Relaxed structures: Pm-3m Ti3InN(111) on Pmc21 AlInN2(100) [wurtzite (11-20)]

2 cells of Ti3InN(111) on 2 of AlInN2(100), with [10-1] along [010]; the film is strained by +4.9% and −2.5% in the plane and −1.0% along its normal. The learned potential PET-MAD placed the film on the substrate, for up to three pairs of terminations. DFT then relaxed up to 6 Å on each side of the interface, with the rest of the substrate held and the rest of the film rigid, and the same atoms of each slab alone.

The interface (24 Al, 34 In, 58 N and 30 Ti atoms), relaxed in r2SCAN+rVV10:
146
Lattice="0 5.7621 0 -10.7364 0 0 0 0 44.8" pbc="T T F"
N -8.913 2.096 6.983
N -3.545 2.096 6.983
N -6.229 3.668 6.981
N -0.86 3.668 6.981
Al -10.662 2.176 7.296
Al -5.294 2.176 7.296
Al -7.977 3.588 7.296
Al -2.609 3.588 7.296
In -8.078 0.976 8.567
In -2.71 0.976 8.567
In -5.394 4.79 8.568
In -0.026 4.79 8.568
N -5.904 1.093 8.689
N -0.536 1.093 8.689
N -8.587 4.671 8.69
N -3.219 4.671 8.69
Al -10.721 1.969 10.325
Al -5.353 1.969 10.325
N -8.835 2.084 10.277
N -3.467 2.084 10.277
N -6.149 3.679 10.276
N -0.781 3.679 10.276
Al -8.036 3.794 10.325
Al -2.668 3.794 10.325
In -8.048 1.014 11.938
In -2.68 1.014 11.938
N -5.867 1.093 11.938
N -0.499 1.093 11.938
In -10.732 4.748 11.938
N -8.551 4.669 11.938
In -5.364 4.748 11.938
N -3.183 4.669 11.938
Al -10.725 1.957 13.582
Al -5.357 1.957 13.582
N -8.849 2.109 13.582
N -3.481 2.109 13.582
N -6.165 3.653 13.582
N -0.796 3.653 13.582
Al -8.041 3.805 13.582
Al -2.673 3.805 13.582
In -8.048 1.014 15.226
In -2.68 1.014 15.226
N -5.867 1.093 15.226
N -0.499 1.093 15.226
In -10.732 4.748 15.226
N -8.551 4.669 15.226
In -5.364 4.748 15.226
N -3.183 4.669 15.226
Al -10.725 1.957 16.87
Al -5.357 1.957 16.87
N -8.849 2.109 16.87
N -3.481 2.109 16.87
N -6.165 3.653 16.87
N -0.796 3.653 16.87
Al -8.041 3.805 16.87
Al -2.673 3.805 16.87
In -8.048 1.014 18.514
In -2.68 1.014 18.514
N -5.867 1.093 18.514
N -0.499 1.093 18.514
In -10.732 4.748 18.514
N -8.551 4.669 18.514
In -5.364 4.748 18.514
N -3.183 4.669 18.514
Al -10.725 1.957 20.158
Al -5.357 1.957 20.158
N -8.849 2.109 20.158
N -3.481 2.109 20.158
N -6.165 3.653 20.158
N -0.796 3.653 20.158
Al -8.041 3.805 20.158
Al -2.673 3.805 20.158
N -3.185 4.693 21.741
In -8.05 1.021 21.798
In -2.707 1.026 21.835
N -5.877 1.081 21.812
N -0.518 1.082 21.78
N -8.574 4.692 21.781
In -5.353 4.738 21.814
In -0.02 4.747 21.823
Al -0.026 1.92 23.409
Al -5.378 1.953 23.448
N -8.883 2.16 23.431
N -3.519 2.183 23.441
N -6.213 3.635 23.443
Al -8.069 3.859 23.414
Al -2.7 3.876 23.403
N -0.815 3.62 23.46
N -3.282 4.903 24.809
N -0.483 0.996 25.004
N -8.569 4.755 25.031
In -8.134 1.185 25.092
In -5.365 4.597 25.128
N -5.889 1.138 25.15
In -2.812 1.213 25.186
In -0.137 4.487 25.253
Ti -0.539 0.947 26.867
Ti -8.463 4.897 26.916
Ti -6.018 0.709 27.025
In -3.149 4.787 27.227
In -8.704 2.147 27.604
Ti -6.059 3.481 27.654
Ti -3.183 1.98 27.841
Ti -0.613 3.596 27.849
N -6.815 5.088 28.524
N -1.324 1.974 28.669
Ti -2.166 0.492 29.796
Ti -7.588 0.72 29.797
Ti -7.669 3.632 29.841
Ti -4.972 4.956 29.782
In -4.996 2.073 29.89
In -10.236 5.026 29.861
Ti -10.329 2.098 29.952
Ti -2.283 3.402 29.982
N -8.46 2.108 31.05
N -3.142 4.96 31.027
Ti -9.342 0.641 32.248
Ti -6.658 2.077 32.249
Ti -3.974 3.522 32.248
Ti -1.29 4.958 32.249
Ti -3.975 0.642 32.255
In -1.291 2.079 32.251
Ti -9.343 3.523 32.255
In -6.659 4.96 32.251
N -4.855 2.085 33.447
N -10.223 4.966 33.447
Ti -5.74 0.647 34.633
Ti -0.372 0.639 34.631
In -8.412 2.085 34.592
Ti -3.067 2.08 34.646
Ti -5.74 3.521 34.631
Ti -0.372 3.529 34.633
Ti -8.435 4.961 34.646
In -3.044 4.966 34.592
N -1.245 2.085 35.834
N -6.614 4.966 35.834
In -4.837 2.084 37.019
In -10.205 4.965 37.019
Ti -7.468 0.612 37.11
Ti -2.097 0.668 37.106
Ti -10.164 2.079 37.076
Ti -7.466 3.55 37.106
Ti -2.1 3.493 37.11
Ti -4.795 4.96 37.076
N -8.43 2.084 37.85
N -3.062 4.965 37.85

The strained slab of Pm-3m Ti3InN(111) alone (10 In, 10 N and 30 Ti atoms), relaxed in r2SCAN+rVV10:
50
Lattice="0 5.7621 0 -10.7364 0 0 0 0 24" pbc="T T F"
In -8.504 2.072 6.666
In -3.136 4.953 6.667
Ti -5.856 0.603 7.032
Ti -0.489 0.659 7.032
Ti -5.857 3.541 7.031
Ti -0.487 3.483 7.032
Ti -3.08 2.072 7.125
Ti -8.449 4.953 7.125
N -1.319 2.072 8.202
N -6.687 4.952 8.202
Ti -10.265 2.072 9.345
In -4.91 2.072 9.332
In -10.278 4.953 9.332
Ti -4.897 4.954 9.345
Ti -7.59 0.648 9.36
Ti -2.222 0.616 9.361
Ti -7.59 3.496 9.361
Ti -2.221 3.529 9.36
N -8.489 2.074 10.542
N -3.12 4.955 10.542
Ti -9.354 0.631 11.73
Ti -3.987 0.632 11.736
Ti -6.67 2.067 11.731
In -1.303 2.07 11.732
Ti -9.355 3.513 11.736
Ti -3.986 3.512 11.73
Ti -1.302 4.948 11.731
In -6.671 4.951 11.732
N -4.867 2.075 12.928
N -10.235 4.957 12.928
Ti -5.752 0.638 14.114
Ti -0.384 0.63 14.112
In -8.424 2.075 14.073
Ti -3.079 2.07 14.127
Ti -5.752 3.511 14.112
Ti -0.384 3.519 14.114
Ti -8.447 4.951 14.127
In -3.056 4.957 14.073
N -1.257 2.075 15.316
N -6.626 4.956 15.316
In -4.849 2.074 16.5
In -10.217 4.955 16.5
Ti -7.48 0.602 16.591
Ti -2.109 0.659 16.587
Ti -10.176 2.07 16.557
Ti -7.478 3.54 16.587
Ti -2.112 3.483 16.591
Ti -4.807 4.951 16.557
N -8.442 2.074 17.331
N -3.074 4.955 17.331

The interface (24 Al, 34 In, 58 N and 30 Ti atoms), relaxed in r2SCAN+rVV10:
146
Lattice="0 5.7621 0 -10.7364 0 0 0 0 44.8" pbc="T T F"
In -7.981 0.914 7.301
In -2.613 0.914 7.301
N -5.925 1.071 7.259
N -0.557 1.071 7.259
N -8.611 4.695 7.262
N -3.243 4.695 7.262
In -10.666 4.851 7.299
In -5.298 4.851 7.299
Al -5.379 1.951 8.821
Al -0.011 1.951 8.821
N -8.867 2.113 8.805
N -3.499 2.113 8.805
N -6.182 3.653 8.804
N -0.814 3.653 8.804
Al -8.063 3.813 8.821
Al -2.695 3.813 8.821
In -8.062 1.01 10.484
In -2.693 1.01 10.484
N -5.878 1.095 10.487
N -0.51 1.095 10.487
N -8.561 4.669 10.489
N -3.193 4.669 10.489
In -5.377 4.753 10.485
In -0.009 4.753 10.485
Al -10.725 1.957 12.12
Al -5.357 1.957 12.12
N -8.849 2.109 12.12
N -3.481 2.109 12.12
N -6.165 3.653 12.12
N -0.796 3.653 12.12
Al -8.041 3.805 12.12
Al -2.673 3.805 12.12
In -8.048 1.014 13.764
In -2.68 1.014 13.764
N -5.867 1.093 13.764
N -0.499 1.093 13.764
In -10.732 4.748 13.764
N -8.551 4.669 13.764
In -5.364 4.748 13.764
N -3.183 4.669 13.764
Al -10.725 1.957 15.408
Al -5.357 1.957 15.408
N -8.849 2.109 15.408
N -3.481 2.109 15.408
N -6.165 3.653 15.408
N -0.796 3.653 15.408
Al -8.041 3.805 15.408
Al -2.673 3.805 15.408
In -8.048 1.014 17.052
In -2.68 1.014 17.052
N -5.867 1.093 17.052
N -0.499 1.093 17.052
In -10.732 4.748 17.052
N -8.551 4.669 17.052
In -5.364 4.748 17.052
N -3.183 4.669 17.052
Al -10.725 1.957 18.696
Al -5.357 1.957 18.696
N -8.849 2.109 18.696
N -3.481 2.109 18.696
N -6.165 3.653 18.696
N -0.796 3.653 18.696
Al -8.041 3.805 18.696
Al -2.673 3.805 18.696
In -8.048 1.014 20.34
In -2.68 1.014 20.34
N -5.867 1.093 20.34
N -0.499 1.093 20.34
In -10.732 4.748 20.34
N -8.551 4.669 20.34
In -5.364 4.748 20.34
N -3.183 4.669 20.34
Al -10.715 1.968 21.944
Al -5.343 1.966 21.949
Al -2.673 3.809 21.936
N -8.828 2.064 22.032
N -3.459 2.104 22.028
N -6.158 3.67 22.037
N -0.784 3.678 22.031
Al -8.046 3.771 21.953
N -3.285 4.774 23.446
N -5.912 1.071 23.519
N -0.509 1.072 23.512
N -8.607 4.62 23.559
In -8.082 0.954 23.745
In -2.684 1.062 23.763
In -5.443 4.741 23.762
In -0.053 4.74 23.764
Al -2.805 3.936 24.997
Al -5.419 1.884 25.108
Al -0.041 1.9 25.121
Al -8.142 3.804 25.157
N -3.594 2.285 25.357
N -1.011 3.557 25.375
N -8.878 2.043 25.467
N -6.251 3.582 25.581
Ti -1.843 2.18 27.002
Ti -7.118 2.06 27.119
Ti -1.546 4.919 27.092
Ti -9.518 0.782 27.225
Ti -4.318 3.449 27.173
Ti -6.839 4.978 27.188
In -4.274 0.501 27.257
In -9.623 3.722 27.439
N -2.447 3.546 28.346
N -7.769 0.635 28.401
In -0.624 0.696 29.49
In -5.99 3.534 29.544
Ti -5.976 0.678 29.644
Ti -8.652 2.126 29.604
Ti -3.302 2.103 29.557
Ti -0.625 3.572 29.585
Ti -3.273 4.95 29.59
Ti -8.652 5.059 29.687
N -4.137 0.662 30.762
N -9.529 3.551 30.79
In -7.697 0.668 31.965
Ti -2.327 0.666 31.964
Ti -10.379 2.111 31.962
Ti -5.012 2.112 31.969
Ti -7.695 3.547 31.964
In -2.328 3.55 31.965
Ti -10.38 4.993 31.969
Ti -5.011 4.992 31.962
N -0.524 0.674 33.161
N -5.892 3.556 33.161
In -4.081 0.674 34.306
Ti -6.777 2.118 34.347
Ti -1.409 2.11 34.345
In -9.449 3.555 34.306
Ti -6.777 4.991 34.345
Ti -1.409 4.999 34.347
Ti -9.472 0.669 34.36
Ti -4.104 3.55 34.36
N -7.651 0.674 35.548
N -2.283 3.555 35.548
In -0.506 0.673 36.733
In -5.874 3.554 36.733
Ti -5.832 0.668 36.79
Ti -8.505 2.082 36.824
Ti -3.135 2.139 36.82
Ti -0.464 3.55 36.79
Ti -8.503 5.02 36.82
Ti -3.137 4.963 36.824
N -4.099 0.673 37.564
N -9.467 3.554 37.564

The interface (24 Al, 34 In, 58 N and 30 Ti atoms), relaxed in r2SCAN+rVV10:
146
Lattice="0 5.7621 0 -10.7364 0 0 0 0 43.2" pbc="T T F"
In -7.981 0.914 6.602
In -2.613 0.914 6.602
N -5.925 1.071 6.56
N -0.557 1.071 6.56
N -8.611 4.695 6.562
N -3.243 4.695 6.562
In -10.666 4.851 6.599
In -5.298 4.851 6.599
Al -5.379 1.951 8.121
Al -0.011 1.951 8.121
N -8.867 2.113 8.105
N -3.499 2.113 8.105
N -6.182 3.653 8.105
N -0.814 3.653 8.105
Al -8.063 3.813 8.121
Al -2.695 3.813 8.121
In -8.062 1.01 9.784
In -2.693 1.01 9.784
N -5.878 1.095 9.788
N -0.51 1.095 9.788
N -8.561 4.669 9.789
N -3.193 4.669 9.789
In -5.377 4.753 9.785
In -0.009 4.753 9.785
Al -10.725 1.957 11.42
Al -5.357 1.957 11.42
N -8.849 2.109 11.42
N -3.481 2.109 11.42
N -6.165 3.653 11.42
N -0.796 3.653 11.42
Al -8.041 3.805 11.42
Al -2.673 3.805 11.42
In -8.048 1.014 13.064
In -2.68 1.014 13.064
N -5.867 1.093 13.064
N -0.499 1.093 13.064
In -10.732 4.748 13.064
N -8.551 4.669 13.064
In -5.364 4.748 13.064
N -3.183 4.669 13.064
Al -10.725 1.957 14.708
Al -5.357 1.957 14.708
N -8.849 2.109 14.708
N -3.481 2.109 14.708
N -6.165 3.653 14.708
N -0.796 3.653 14.708
Al -8.041 3.805 14.708
Al -2.673 3.805 14.708
In -8.048 1.014 16.352
In -2.68 1.014 16.352
N -5.867 1.093 16.352
N -0.499 1.093 16.352
In -10.732 4.748 16.352
N -8.551 4.669 16.352
In -5.364 4.748 16.352
N -3.183 4.669 16.352
Al -10.725 1.957 17.997
Al -5.357 1.957 17.997
N -8.849 2.109 17.997
N -3.481 2.109 17.997
N -6.165 3.653 17.997
N -0.796 3.653 17.997
Al -8.041 3.805 17.997
Al -2.673 3.805 17.997
In -8.048 1.014 19.64
In -2.68 1.014 19.64
N -5.867 1.093 19.64
N -0.499 1.093 19.64
In -10.732 4.748 19.64
N -8.551 4.669 19.64
In -5.364 4.748 19.64
N -3.183 4.669 19.64
Al -10.728 1.923 21.256
Al -5.339 1.991 21.256
N -8.842 2.084 21.298
N -3.461 2.104 21.315
N -0.786 3.624 21.286
N -6.147 3.701 21.345
Al -8.042 3.784 21.266
Al -2.662 3.808 21.263
N -0.533 0.941 22.805
In -8.056 0.943 22.935
N -5.911 1.152 22.855
N -8.586 4.635 22.885
N -3.185 4.731 22.866
In -0.028 4.636 23.013
In -5.338 4.831 22.999
In -2.706 1.069 23.068
Al -10.716 1.762 24.376
Al -5.517 2.107 24.427
Al -2.637 3.836 24.425
N -8.892 2.08 24.511
N -0.843 3.354 24.513
Al -8.103 3.763 24.46
N -3.675 2.269 24.605
N -6.23 3.901 24.797
N -6.579 1.327 25.808
N -2.29 4.937 25.938
Ti -6.271 5.31 26.309
Ti -8.869 1.599 26.433
Ti -0.836 3.12 26.562
Ti -0.866 0.293 26.752
In -3.469 1.595 26.79
In -9.023 4.553 26.871
Ti -6.176 2.727 27.052
Ti -3.653 4.452 27.145
N -10.709 1.724 27.898
N -5.575 4.457 28.049
Ti -9.967 0.215 29.18
Ti -4.707 0.272 29.156
Ti -1.845 1.666 29.186
Ti -9.93 3.079 29.184
Ti -7.327 4.518 29.242
In -7.343 1.604 29.265
Ti -4.624 3.094 29.337
In -1.853 4.528 29.251
N -3.703 1.603 30.391
N -9.111 4.529 30.419
Ti -8.226 0.196 31.621
Ti -2.859 0.195 31.614
Ti -5.543 1.631 31.615
In -0.174 1.633 31.617
Ti -8.227 3.076 31.614
Ti -2.858 3.077 31.621
In -5.542 4.514 31.617
Ti -0.175 4.512 31.615
N -7.335 1.639 32.791
N -1.967 4.519 32.791
Ti -6.453 0.214 34.001
Ti -1.089 0.185 34
Ti -9.084 1.635 34.025
In -3.778 1.64 33.97
Ti -6.457 3.066 34
Ti -1.085 3.095 34.001
In -9.146 4.521 33.97
Ti -3.716 4.516 34.025
N -0.159 1.641 35.102
N -5.527 4.522 35.102
Ti -1.933 1.643 36.217
Ti -7.301 4.524 36.217
Ti -4.721 0.153 36.337
Ti -10.093 0.253 36.341
Ti -10.089 3.034 36.337
Ti -4.725 3.134 36.341
In -7.37 1.648 36.67
In -2.002 4.529 36.67

The strained slab of Pm-3m Ti3InN(111) alone (10 In, 10 N and 30 Ti atoms), relaxed in r2SCAN+rVV10:
50
Lattice="0 5.7621 0 -10.7364 0 0 0 0 24" pbc="T T F"
N -7.257 1.577 6.749
N -1.889 4.458 6.749
In -3.642 1.577 7.408
In -9.01 4.458 7.408
Ti -6.274 0.102 7.458
Ti -0.905 0.17 7.458
Ti -9.013 1.577 7.46
Ti -0.906 2.983 7.458
Ti -6.274 3.051 7.458
Ti -3.645 4.458 7.46
N -0.051 1.577 8.681
N -5.419 4.458 8.681
Ti -9.93 0.124 9.892
Ti -4.561 0.149 9.891
In -7.246 1.577 9.878
Ti -1.867 1.577 9.892
Ti -9.929 3.03 9.891
Ti -4.561 3.005 9.892
Ti -7.236 4.459 9.892
In -1.878 4.458 9.878
N -3.672 1.579 11.081
N -9.041 4.46 11.081
Ti -8.179 0.137 12.279
Ti -2.812 0.136 12.272
Ti -5.496 1.572 12.273
In -0.126 1.575 12.274
Ti -8.18 3.017 12.272
Ti -2.811 3.018 12.279
In -5.495 4.456 12.274
Ti -0.128 4.453 12.273
N -7.288 1.58 13.449
N -1.92 4.461 13.449
In -3.731 1.581 14.628
In -9.099 4.462 14.628
Ti -1.042 0.127 14.658
Ti -6.406 0.155 14.659
Ti -9.037 1.577 14.683
Ti -6.41 3.008 14.658
Ti -1.038 3.036 14.659
Ti -3.669 4.458 14.683
N -0.112 1.583 15.76
N -5.48 4.464 15.76
Ti -1.886 1.584 16.874
Ti -7.254 4.465 16.874
Ti -4.674 0.095 16.995
Ti -10.046 0.194 16.999
Ti -10.042 2.976 16.995
Ti -4.678 3.075 16.999
In -7.323 1.589 17.328
In -1.955 4.471 17.328
